Relaxed structures from a DFT study of the L12 Al3Sc(111) / C54 TiSi2(001) junction

They can include metastable forms and reference structures, such as a clean host or a free molecule. Learned potentials proposed many of the starting structures, and made any amorphous part.

The stack (45 Al, 15 Sc, 40 Si and 20 Ti atoms), relaxed in r2SCAN under constraints:
120
Lattice="9.7838 0 0 -4.8919 8.4484 0 0 0 34" pbc="T T F"
Al 1.631 0 6.5
Sc 6.523 0 6.5
Al -0.815 1.408 6.5
Al 4.077 1.408 6.5
Sc 1.631 2.816 6.5
Al 6.523 2.816 6.5
Al -0.815 4.224 6.5
Al 4.077 4.224 6.5
Sc -3.261 5.632 6.5
Al 1.631 5.632 6.5
Al -0.815 7.04 6.5
Al 4.077 7.04 6.5
Sc 3.262 0 8.88
Al 8.154 0 8.88
Al 0.816 1.408 8.88
Al 5.708 1.408 8.88
Sc -1.63 2.816 8.88
Al 3.262 2.816 8.88
Al 0.816 4.224 8.88
Al 5.708 4.224 8.88
Al -1.63 5.632 8.88
Sc 3.262 5.632 8.88
Al -4.076 7.04 8.88
Al 0.816 7.04 8.88
Al 2.446 1.406 11.265
Al 7.341 1.41 11.263
Al -0.006 2.814 11.273
Sc 4.891 2.817 11.266
Al -2.442 4.218 11.257
Al 2.448 4.229 11.265
Sc -0.002 5.632 11.304
Al 4.883 5.633 11.261
Al -2.444 7.044 11.268
Al 2.448 7.035 11.274
Al -0.002 8.447 11.267
Sc 4.892 8.445 11.304
Al 4.08 1.413 13.632
Al 6.522 2.818 13.623
Al 4.077 4.228 13.629
Sc 6.52 5.628 13.638
Sc 6.521 0 13.681
Al 8.97 1.402 13.671
Sc 1.632 2.815 13.671
Al -0.814 4.224 13.67
Al 1.631 5.628 13.675
Al -0.819 7.035 13.675
Al 4.075 7.041 13.68
Al -3.26 8.445 13.673
Sc 3.309 0.075 15.99
Al 5.704 1.418 16.023
Al 3.26 2.818 16.027
Sc 8.073 2.819 15.986
Al 5.721 4.244 16.023
Sc 3.309 5.564 16.021
Al 0.779 4.203 16.149
Al 0.775 1.401 16.17
Al -1.634 5.678 16.156
Al 0.825 6.993 16.185
Al -4.027 7.064 16.158
Al 3.269 8.414 16.158
Ti 4.885 2.812 18.234
Si 7.329 1.368 18.258
Si 2.36 1.55 18.263
Si 2.386 4.186 18.257
Si -2.405 4.267 18.26
Si 4.925 5.711 18.27
Si 0.168 8.445 18.268
Ti -0.042 2.808 18.447
Si -0.058 5.659 18.421
Ti -2.426 7.089 18.442
Si -4.829 8.447 18.415
Ti 2.444 7.007 18.461
Ti 3.679 0.731 20.405
Si 6.129 2.113 20.41
Si 3.687 3.593 20.403
Ti 6.14 4.988 20.432
Ti 8.559 0.753 20.481
Si 1.224 2.11 20.496
Si -1.239 3.611 20.487
Ti 1.25 4.958 20.484
Si 3.711 6.313 20.508
Si -1.201 6.352 20.521
Si -3.65 7.81 20.521
Si 1.236 7.817 20.508
Si 2.47 0.016 22.586
Si 0.013 1.487 22.599
Si 4.899 1.504 22.557
Ti 7.334 2.846 22.594
Ti 2.47 2.865 22.581
Si 0.012 4.219 22.593
Si 4.902 4.206 22.563
Si -2.436 5.705 22.596
Si 2.464 5.717 22.601
Ti 0.016 7.082 22.618
Ti 4.909 7.071 22.617
Si 2.464 8.44 22.603
Ti 1.237 0.743 24.726
Ti 6.129 0.743 24.726
Si -1.209 2.12 24.726
Si 3.683 2.12 24.726
Si 1.237 3.59 24.726
Si 6.129 3.59 24.726
Ti -1.209 4.967 24.726
Ti 3.683 4.967 24.726
Si -3.655 6.345 24.726
Si 1.237 6.345 24.726
Si -1.209 7.814 24.726
Si 3.683 7.814 24.726
Si 0.014 0.008 26.843
Si 4.906 0.008 26.843
Si 2.46 1.477 26.843
Si 7.352 1.477 26.843
Ti 0.014 2.855 26.843
Ti 4.906 2.855 26.843
Si -2.432 4.232 26.843
Si 2.46 4.232 26.843
Si 0.014 5.702 26.843
Si 4.906 5.702 26.843
Ti -2.432 7.079 26.843
Ti 2.46 7.079 26.843

The stack (45 Al, 15 Sc, 40 Si and 20 Ti atoms), relaxed in r2SCAN under constraints:
120
Lattice="9.7838 0 0 -4.8919 8.4484 0 0 0 34" pbc="T T F"
Al 1.631 0 6.5
Sc 6.523 0 6.5
Al -0.815 1.408 6.5
Al 4.077 1.408 6.5
Sc 1.631 2.816 6.5
Al 6.523 2.816 6.5
Al -0.815 4.224 6.5
Al 4.077 4.224 6.5
Sc -3.261 5.632 6.5
Al 1.631 5.632 6.5
Al -0.815 7.04 6.5
Al 4.077 7.04 6.5
Sc 3.262 0 8.88
Al 8.154 0 8.88
Al 0.816 1.408 8.88
Al 5.708 1.408 8.88
Sc -1.63 2.816 8.88
Al 3.262 2.816 8.88
Al 0.816 4.224 8.88
Al 5.708 4.224 8.88
Al -1.63 5.632 8.88
Sc 3.262 5.632 8.88
Al -4.076 7.04 8.88
Al 0.816 7.04 8.88
Sc 0.002 0.001 11.286
Al 2.449 1.401 11.263
Al 7.337 1.413 11.27
Al -0.007 2.816 11.262
Sc 4.889 2.815 11.287
Al 2.449 4.229 11.265
Al 7.337 4.22 11.269
Sc 0.001 5.632 11.282
Al 4.891 5.635 11.272
Al -2.44 7.042 11.273
Al 2.45 7.042 11.272
Al -0.004 8.445 11.273
Sc 1.632 2.81 13.647
Al 6.532 2.818 13.647
Al -0.812 4.236 13.64
Al 1.62 5.633 13.642
Al 4.092 1.413 13.656
Al 8.975 1.391 13.653
Al 4.088 4.214 13.651
Sc -3.262 5.635 13.708
Al -0.818 7.049 13.653
Al 4.072 7.032 13.651
Al -3.274 8.443 13.656
Sc 1.64 8.446 13.709
Sc 3.216 0.069 16.004
Sc -1.552 2.818 15.973
Al 3.344 2.818 16.045
Al 0.776 4.289 16.033
Sc 3.214 5.562 15.975
Al 0.765 1.328 16.051
Al 5.751 1.429 16.129
Al -1.634 5.675 16.132
Al 5.76 4.231 16.172
Al 5.666 6.996 16.162
Al 0.792 7.087 16.169
Al 3.236 8.4 16.177
Ti 1.637 2.819 18.22
Si 4.133 1.422 18.254
Si 8.934 1.411 18.258
Si 4.14 4.072 18.256
Si -0.812 4.257 18.25
Si 1.457 5.607 18.254
Si -3.253 8.383 18.263
Ti 6.548 2.807 18.421
Si 6.506 5.605 18.41
Ti -0.813 7.047 18.433
Ti 4.066 6.994 18.416
Si 1.625 8.394 18.415
Ti 0.375 0.625 20.397
Si 2.825 2.027 20.389
Si 0.39 3.514 20.4
Ti 2.836 4.888 20.391
Ti 5.263 0.661 20.486
Si 7.759 2.026 20.473
Si 5.3 3.505 20.489
Ti -2.033 4.861 20.484
Si 0.389 6.241 20.498
Si 5.288 6.25 20.486
Si -2.079 7.749 20.49
Si 2.821 7.713 20.486
Si 1.611 1.408 22.539
Si 1.619 4.112 22.544
Si 6.511 1.397 22.576
Ti -0.816 2.775 22.581
Ti 4.045 2.751 22.567
Si 6.503 4.133 22.588
Si -0.834 5.628 22.591
Si 4.048 5.61 22.566
Ti -3.287 6.99 22.596
Ti 1.613 6.992 22.597
Si -0.845 8.354 22.588
Si 4.066 8.356 22.572
Ti 2.835 0.653 24.707
Ti 7.727 0.653 24.707
Si 0.389 2.031 24.707
Si 5.281 2.031 24.707
Si 2.835 3.5 24.707
Si 7.727 3.5 24.707
Ti 0.389 4.877 24.707
Ti 5.281 4.877 24.707
Si -2.057 6.255 24.707
Si 2.835 6.255 24.707
Si 0.389 7.724 24.707
Si 5.281 7.724 24.707
Si 4.058 1.388 26.824
Si 8.95 1.388 26.824
Ti 1.612 2.765 26.824
Ti 6.504 2.765 26.824
Si -0.834 4.143 26.824
Si 4.058 4.143 26.824
Si 1.612 5.612 26.824
Si 6.504 5.612 26.824
Ti -0.834 6.99 26.824
Ti 4.058 6.99 26.824
Si -3.28 8.367 26.824
Si 1.612 8.367 26.824

One of the parted halves (45 Al and 15 Sc atoms), relaxed in r2SCAN with the first 24 atoms held:
60
Lattice="9.7838 0 0 -4.8919 8.4484 0 0 0 34" pbc="T T F"
Al 1.631 0 6.5
Sc 6.523 0 6.5
Al -0.815 1.408 6.5
Al 4.077 1.408 6.5
Sc 1.631 2.816 6.5
Al 6.523 2.816 6.5
Al -0.815 4.224 6.5
Al 4.077 4.224 6.5
Sc -3.261 5.632 6.5
Al 1.631 5.632 6.5
Al -0.815 7.04 6.5
Al 4.077 7.04 6.5
Sc 3.262 0 8.88
Al 8.154 0 8.88
Al 0.816 1.408 8.88
Al 5.708 1.408 8.88
Sc -1.63 2.816 8.88
Al 3.262 2.816 8.88
Al 0.816 4.224 8.88
Al 5.708 4.224 8.88
Al -1.63 5.632 8.88
Sc 3.262 5.632 8.88
Al -4.076 7.04 8.88
Al 0.816 7.04 8.88
Al 4.886 0 11.266
Sc 9.782 0 11.285
Al 2.447 1.405 11.265
Al 7.339 1.412 11.265
Al -0.006 2.816 11.266
Sc 4.89 2.816 11.285
Al -2.445 4.221 11.265
Al 2.447 4.228 11.265
Sc -0.002 5.632 11.285
Al 4.886 5.632 11.266
Al -2.445 7.044 11.265
Al 2.447 7.037 11.265
Sc 6.52 0 13.617
Sc 1.629 2.816 13.617
Sc 6.52 5.632 13.617
Al 1.608 0 13.689
Al 4.084 1.425 13.69
Al 8.976 1.392 13.69
Al 6.5 2.816 13.689
Al -0.808 4.241 13.69
Al 4.084 4.207 13.69
Al 1.608 5.632 13.689
Al -0.808 7.024 13.69
Al 4.084 7.057 13.69
Sc 3.255 0 15.985
Sc 8.147 2.816 15.985
Sc 3.255 5.632 15.985
Al 8.167 0 16.17
Al 0.8 1.393 16.168
Al 5.692 1.423 16.169
Al 3.275 2.817 16.169
Al 0.801 4.239 16.168
Al 5.692 4.209 16.168
Al -1.617 5.633 16.17
Al 0.8 7.026 16.167
Al 5.692 7.055 16.168

One of the parted halves (40 Si and 20 Ti atoms), relaxed in r2SCAN with the first 24 atoms held:
60
Lattice="9.7838 0 0 -4.8919 8.4484 0 0 0 34" pbc="T T F"
Ti 1.237 0.743 24.726
Ti 6.129 0.743 24.726
Si -1.209 2.12 24.726
Si 3.683 2.12 24.726
Si 1.237 3.59 24.726
Si 6.129 3.59 24.726
Ti -1.209 4.967 24.726
Ti 3.683 4.967 24.726
Si -3.655 6.345 24.726
Si 1.237 6.345 24.726
Si -1.209 7.814 24.726
Si 3.683 7.814 24.726
Si 0.014 0.008 26.843
Si 4.906 0.008 26.843
Si 2.46 1.477 26.843
Si 7.352 1.477 26.843
Ti 0.014 2.855 26.843
Ti 4.906 2.855 26.843
Si -2.432 4.232 26.843
Si 2.46 4.232 26.843
Si 0.014 5.702 26.843
Si 4.906 5.702 26.843
Ti -2.432 7.079 26.843
Ti 2.46 7.079 26.843
Si 2.278 1.58 18.375
Si 7.17 1.579 18.374
Ti 0.015 2.853 18.433
Ti 4.907 2.853 18.434
Si -2.249 4.126 18.375
Si 2.642 4.127 18.374
Si -0.168 5.804 18.374
Si 4.723 5.804 18.375
Ti -2.432 7.078 18.433
Ti 2.46 7.078 18.433
Si -4.696 8.351 18.374
Si 0.196 8.351 18.374
Ti 3.683 0.741 20.398
Ti 8.575 0.741 20.398
Ti 1.237 4.965 20.398
Ti 6.129 4.965 20.398
Si 1.23 2.141 20.514
Si 6.122 2.141 20.514
Si -1.2 3.566 20.514
Si 3.691 3.566 20.514
Si -1.217 6.365 20.514
Si 3.675 6.366 20.514
Si -3.648 7.789 20.514
Si 1.244 7.789 20.514
Si 2.474 0.007 22.591
Si 7.366 0.007 22.591
Si 0 1.478 22.591
Si 4.892 1.478 22.591
Ti 2.46 2.855 22.609
Ti 7.352 2.855 22.609
Si 0.028 4.229 22.592
Si 4.92 4.229 22.592
Si -2.446 5.704 22.592
Si 2.446 5.704 22.591
Ti 0.014 7.078 22.61
Ti 4.906 7.078 22.61
